Relaxed structures: P-43n Ag3PO4(100) on Fm-3m Ar(100)

2 cells of Ag3PO4(100) on 5 of Ar(100), with [011] along [01-3]; the film is strained by −3.2% and −3.2% in the plane and +5.0% along its normal. The learned potential PET-MAD placed the film on the substrate, for up to three pairs of terminations. DFT then relaxed up to 6 Å on each side of the interface, with the rest of the substrate held and the rest of the film rigid, and the same atoms of each slab alone.

The interface (48 Ag, 35 Ar, 64 O and 16 P atoms), relaxed in r2SCAN+rVV10:
163
Lattice="3.6603 7.3206 0 -7.3206 3.6603 0 0 0 57.6" pbc="T T F"
Ar -3.716 3.652 7.148
Ar -0.056 3.652 7.148
Ar -3.716 7.312 7.148
Ar -0.056 7.312 7.148
Ar 3.604 7.312 7.148
Ar -1.859 1.823 9.888
Ar -5.52 5.484 9.888
Ar -1.859 5.484 9.888
Ar 1.801 5.484 9.888
Ar -1.859 9.144 9.888
Ar 0 0 12.616
Ar -3.66 3.66 12.616
Ar 0 3.66 12.616
Ar -3.66 7.321 12.616
Ar 0 7.321 12.616
Ar -1.83 1.83 15.204
Ar -5.49 5.49 15.204
Ar -1.83 5.49 15.204
Ar 1.83 5.49 15.204
Ar -1.83 9.151 15.204
Ar 0 0 17.792
Ar -3.66 3.66 17.792
Ar 0 3.66 17.792
Ar -3.66 7.321 17.792
Ar 0 7.321 17.792
Ar -1.864 1.941 20.49
Ar 2.049 5.516 20.469
Ar -5.39 5.332 20.57
Ar -1.748 5.562 20.597
Ar -1.651 8.992 21.597
Ar 0.315 3.796 23.043
Ar -0.235 0.239 23.185
Ar -3.171 3.736 23.914
Ar -3.696 7.51 24.499
Ar 0.076 7.334 24.59
Ag 0.027 2.094 26.206
O 0.068 4.218 26.25
O 3.482 7.321 26.356
O -1.623 9.693 26.387
O -2.068 5.598 26.642
Ag 2.153 4.371 27.215
P -2.741 10.302 27.234
Ag -3.329 2.549 27.285
P -0.964 4.767 27.292
Ag 1.375 7.138 27.353
Ag -4.089 5.285 27.483
O -1.561 3.552 28.072
O -3.443 9.201 28.081
O -5.813 4.064 28.208
O -0.153 5.655 28.292
Ag -1.648 7.599 28.27
Ag 0.07 2.169 29.21
O -5.429 7.101 29.421
O 2.034 8.005 29.459
O -3.102 6.178 29.691
O -0.297 8.957 29.67
Ag 3.079 6.21 30.363
Ag -5.205 3.442 30.451
Ag -2.399 4.24 30.464
Ag 0.325 5.029 30.469
P -4.348 6.681 30.456
P 0.914 8.436 30.462
O 0.548 7.23 31.347
O -3.98 7.898 31.338
O -2.174 2.246 31.365
O -4.909 5.565 31.372
Ag 0.12 2.095 32.025
Ag -1.71 7.585 32.025
O 0.325 4.29 32.701
O -1.92 5.391 32.701
O 3.57 7.221 32.701
O -1.506 9.78 32.701
Ag -3.082 2.539 33.6
P -0.798 4.841 33.609
Ag -4.007 5.315 33.6
Ag 1.483 7.145 33.6
Ag -4.912 8.03 33.6
P -2.628 10.331 33.609
O -1.382 3.734 34.515
O -5.705 4.116 34.516
O -0.215 5.947 34.516
O -3.213 9.225 34.515
Ag 0.119 2.097 35.166
Ag -1.711 7.588 35.166
O 1.757 3.595 35.833
O -3.349 6.09 35.83
O 2.141 7.92 35.83
O -0.073 9.086 35.833
Ag -2.147 4.394 36.749
P -4.455 6.673 36.738
P 1.036 8.503 36.738
Ag -3.977 9.884 36.749
Ag -4.923 3.464 36.752
Ag 0.567 5.295 36.752
O -2.077 2.305 37.646
O -5.002 5.549 37.647
O 0.488 7.379 37.647
O -3.907 7.796 37.646
Ag 0.12 2.095 38.304
Ag -1.71 7.585 38.304
O 0.325 4.29 38.98
O -1.92 5.391 38.979
O 3.57 7.221 38.979
O -1.506 9.78 38.98
Ag -3.082 2.539 39.879
P -0.798 4.841 39.887
Ag -4.007 5.315 39.879
Ag 1.483 7.145 39.879
Ag -4.912 8.03 39.879
P -2.628 10.331 39.887
O -1.382 3.734 40.794
O -5.705 4.116 40.795
O -0.215 5.947 40.795
O -3.213 9.225 40.794
Ag 0.119 2.097 41.444
Ag -1.711 7.588 41.444
O 1.757 3.595 42.112
O -3.349 6.09 42.109
O 2.141 7.92 42.109
O -0.073 9.086 42.112
Ag -4.923 3.464 43.031
Ag -2.147 4.394 43.027
Ag 0.567 5.295 43.031
P -4.455 6.673 43.016
P 1.036 8.503 43.016
Ag -3.977 9.884 43.027
O -2.077 2.305 43.924
O -5.002 5.549 43.925
O 0.488 7.379 43.925
O -3.907 7.796 43.924
Ag 0.12 2.095 44.582
Ag -1.71 7.585 44.582
O 0.429 4.377 45.269
O -1.926 5.28 45.267
O 3.391 7.151 45.298
O -1.577 9.901 45.264
Ag -3.105 2.239 46.18
P -0.787 4.699 46.159
Ag -3.918 5.024 46.206
Ag -4.72 7.757 46.189
P -2.709 10.44 46.179
Ag 1.444 6.859 46.316
O -1.274 3.461 46.916
O -5.886 4.355 46.967
O -0.36 5.814 47.174
O -3.128 9.337 47.19
Ag -1.853 7.51 47.381
O -5.368 7.242 48.392
O -0.046 8.902 48.412
Ag 0 2.204 48.504
O -3.22 5.898 48.594
O 2.168 7.677 48.652
Ag -5.082 3.288 49.132
Ag 0.393 5.124 49.308
Ag -2.369 4.096 49.396
P -4.443 6.468 49.389
P 1.002 8.356 49.44
Ag -4.17 9.559 49.457
O -5.209 5.348 50.071
O -2.119 2.186 50.293
O 0.321 7.25 50.312
Ag -1.765 7.493 50.396
O -3.881 7.552 50.385

The strained slab of P-43n Ag3PO4(100) alone (48 Ag, 64 O and 16 P atoms), relaxed in r2SCAN+rVV10:
128
Lattice="3.6603 7.3206 0 -7.3206 3.6603 0 0 0 38.4" pbc="T T F"
Ag 0.257 2.109 7.122
O -7.088 3.647 7.125
O 0.486 4.201 7.226
O -1.74 5.479 7.266
O -1.263 9.612 7.491
P -0.605 4.89 8.105
Ag 1.848 7.102 8.089
P -6.037 3.094 8.152
Ag -3.675 5.272 8.167
Ag -4.719 8.003 8.234
Ag -2.894 2.546 8.373
O -5.459 4.312 8.945
O 0.099 6.014 8.921
O -1.178 3.823 9.106
Ag -1.726 7.574 9.12
O -3.181 9.51 9.146
Ag 0.231 2.021 10.102
O -5.406 7.182 10.344
O 2.077 8.072 10.315
O -0.249 9.008 10.544
O -3.072 6.232 10.553
Ag 0.909 5.331 11.238
Ag -4.595 3.621 11.346
Ag -1.786 4.435 11.336
P -4.284 6.746 11.345
P 0.981 8.501 11.332
Ag -3.655 10.144 11.339
O -4.859 5.611 12.241
O 0.594 7.285 12.208
O -3.926 7.953 12.232
O -2.133 2.298 12.253
Ag 0.159 2.102 12.911
Ag -1.672 7.592 12.911
O 0.363 4.297 13.587
O -1.882 5.397 13.586
O 3.608 7.228 13.586
O -1.467 9.787 13.587
Ag -3.043 2.546 14.486
P -0.76 4.848 14.495
Ag -3.969 5.322 14.486
Ag 1.522 7.152 14.486
Ag -4.874 8.037 14.486
P -2.59 10.338 14.495
O -1.344 3.741 15.401
O -5.667 4.123 15.402
O -0.177 5.953 15.402
O -3.174 9.232 15.401
Ag 0.158 2.104 16.052
Ag -1.673 7.595 16.052
O 1.796 3.602 16.719
O -3.311 6.096 16.716
O 2.18 7.926 16.716
O -0.035 9.093 16.719
Ag -4.885 3.471 17.638
Ag -2.109 4.401 17.634
Ag 0.606 5.301 17.638
P -4.417 6.679 17.624
P 1.074 8.509 17.624
Ag -3.939 9.891 17.634
O -2.039 2.312 18.532
O -4.964 5.556 18.532
O 0.526 7.386 18.532
O -3.869 7.803 18.532
Ag 0.159 2.102 19.189
Ag -1.672 7.592 19.189
O 0.363 4.297 19.865
O -1.882 5.397 19.865
O 3.608 7.228 19.865
O -1.467 9.787 19.865
Ag -3.043 2.546 20.764
P -0.76 4.848 20.773
Ag -3.969 5.322 20.765
Ag 1.522 7.152 20.765
Ag -4.874 8.037 20.764
P -2.59 10.338 20.773
O -1.344 3.741 21.679
O -5.667 4.123 21.68
O -0.177 5.953 21.68
O -3.174 9.232 21.679
Ag 0.158 2.104 22.33
Ag -1.673 7.595 22.33
O 1.796 3.602 22.997
O -3.311 6.096 22.994
O 2.18 7.926 22.994
O -0.035 9.093 22.997
Ag -4.885 3.471 23.916
Ag -2.109 4.401 23.913
Ag 0.606 5.301 23.916
P -4.417 6.679 23.902
P 1.074 8.509 23.902
Ag -3.939 9.891 23.913
O -2.039 2.312 24.81
O -4.964 5.556 24.811
O 0.526 7.386 24.811
O -3.869 7.803 24.81
Ag 0.159 2.102 25.468
Ag -1.672 7.592 25.468
O -1.538 9.908 26.149
O 0.468 4.383 26.155
O -1.887 5.287 26.153
O 3.429 7.158 26.184
P -0.749 4.706 27.045
Ag -3.067 2.245 27.066
Ag -3.88 5.031 27.092
Ag -4.682 7.764 27.075
P -2.671 10.447 27.064
Ag 1.482 6.866 27.201
O -1.236 3.467 27.802
O -5.848 4.362 27.853
O -0.322 5.821 28.06
O -3.09 9.344 28.076
Ag -1.815 7.517 28.267
O -5.329 7.249 29.278
O -0.008 8.909 29.298
Ag 0.038 2.211 29.39
O -3.182 5.905 29.48
O 2.207 7.684 29.538
Ag -5.043 3.295 30.018
Ag 0.431 5.13 30.194
Ag -2.33 4.102 30.282
P -4.405 6.475 30.275
P 1.04 8.363 30.326
Ag -4.132 9.566 30.343
O -5.171 5.355 30.957
O -2.081 2.192 31.178
O 0.359 7.256 31.198
Ag -1.727 7.5 31.282
O -3.843 7.559 31.27
